Relaxed crystal structures

NiPd2Cu (P4/mmm), relaxed in r2SCAN:
{"group": "P4/mmm", "cell": {"a": 3.885, "c": 3.468}, "sites": [["Ni", "1a", 0, 0, 0], ["Cu", "1c", 0.5, 0.5, 0], ["Pd", "2e", 0, 0.5, 0.5]]}

KCu2Ni2S3 (Pmm2), relaxed in r2SCAN:
{"group": "Pmm2", "cell": {"a": 3.827, "b": 7.642, "c": 9.185}, "sites": [["K", "2g", 0, 0.2498, 0], ["Cu", "1a", 0, 0, 0.3389], ["Cu", "1b", 0, 0.5, 0.3401], ["Cu", "2h", 0.5, 0.2515, 0.6588], ["Ni", "1a", 0, 0, 0.6323], ["Ni", "1b", 0, 0.5, 0.6574], ["Ni", "2h", 0.5, 0.2371, 0.3568], ["S", "1c", 0.5, 0, 0.2045], ["S", "1c", 0.5, 0, 0.785], ["S", "1d", 0.5, 0.5, 0.2161], ["S", "1d", 0.5, 0.5, 0.7909], ["S", "2g", 0, 0.2604, 0.5015]]}

KCu2Ni2S3 (P4mm), relaxed in r2SCAN:
{"group": "P4mm", "cell": {"a": 3.783, "c": 9.295}, "sites": [["K", "1a", 0, 0, 0], ["S", "1a", 0, 0, 0.4928], ["S", "1b", 0.5, 0.5, 0.2132], ["S", "1b", 0.5, 0.5, 0.7956], ["Ni", "2c", 0.5, 0, 0.3481], ["Cu", "2c", 0.5, 0, 0.6575]]}

KCu2Ni2S3 (P4mm), relaxed in r2SCAN:
{"group": "P4mm", "cell": {"a": 3.854, "c": 8.984}, "sites": [["K", "1a", 0, 0, 0], ["S", "1a", 0, 0, 0.4817], ["S", "1b", 0.5, 0.5, 0.2211], ["S", "1b", 0.5, 0.5, 0.7902], ["Ni", "2c", 0.5, 0, 0.3492], ["Cu", "2c", 0.5, 0, 0.6544]]}

Ni2PdCu (P4/mmm), relaxed in r2SCAN:
{"group": "P4/mmm", "cell": {"a": 3.608, "c": 3.668}, "sites": [["Pd", "1a", 0, 0, 0], ["Cu", "1c", 0.5, 0.5, 0], ["Ni", "2e", 0, 0.5, 0.5]]}

NiPd2Cu (I4/mmm), relaxed in r2SCAN:
{"group": "I4/mmm", "cell": {"a": 3.876, "c": 6.974}, "sites": [["Ni", "2a", 0, 0, 0], ["Cu", "2b", 0, 0, 0.5], ["Pd", "4d", 0, 0.5, 0.25]]}

Ni2Pd3Cu2Ag (P-4m2), relaxed in r2SCAN:
{"group": "P-4m2", "cell": {"a": 3.91, "c": 7.006}, "sites": [["Ag", "1a", 0, 0, 0], ["Pd", "1b", 0.5, 0.5, 0], ["Pd", "1c", 0.5, 0.5, 0.5], ["Pd", "1d", 0, 0, 0.5], ["Ni", "2g", 0, 0.5, 0.7439], ["Cu", "2g", 0, 0.5, 0.2542]]}

Ni2Pd3Cu2Au (P-4m2), relaxed in r2SCAN:
{"group": "P-4m2", "cell": {"a": 3.916, "c": 6.992}, "sites": [["Au", "1a", 0, 0, 0], ["Pd", "1b", 0.5, 0.5, 0], ["Pd", "1c", 0.5, 0.5, 0.5], ["Pd", "1d", 0, 0, 0.5], ["Ni", "2g", 0, 0.5, 0.7451], ["Cu", "2g", 0, 0.5, 0.2542]]}

Ni2Pd3Cu2Au (P4mm), relaxed in r2SCAN:
{"group": "P4mm", "cell": {"a": 5.629, "c": 6.787}, "sites": [["Ni", "4d", 0.2289, 0.2289, 0.2198], ["Pd", "1a", 0, 0, 0.4875], ["Pd", "1a", 0, 0, 0.9332], ["Pd", "1b", 0.5, 0.5, 0], ["Pd", "1b", 0.5, 0.5, 0.4374], ["Pd", "2c", 0.5, 0, 0.4593], ["Cu", "4d", 0.2683, 0.2683, 0.7088], ["Au", "2c", 0.5, 0, 0.964]]}

Ni2Pd3Cu2Au (P4mm), relaxed in r2SCAN:
{"group": "P4mm", "cell": {"a": 2.785, "c": 13.77}, "sites": [["Ni", "1a", 0, 0, 0], ["Ni", "1b", 0.5, 0.5, 0.0983], ["Pd", "1a", 0, 0, 0.2211], ["Cu", "1b", 0.5, 0.5, 0.346], ["Pd", "1a", 0, 0, 0.4696], ["Cu", "1b", 0.5, 0.5, 0.5936], ["Au", "1a", 0, 0, 0.7258], ["Pd", "1b", 0.5, 0.5, 0.8778]]}
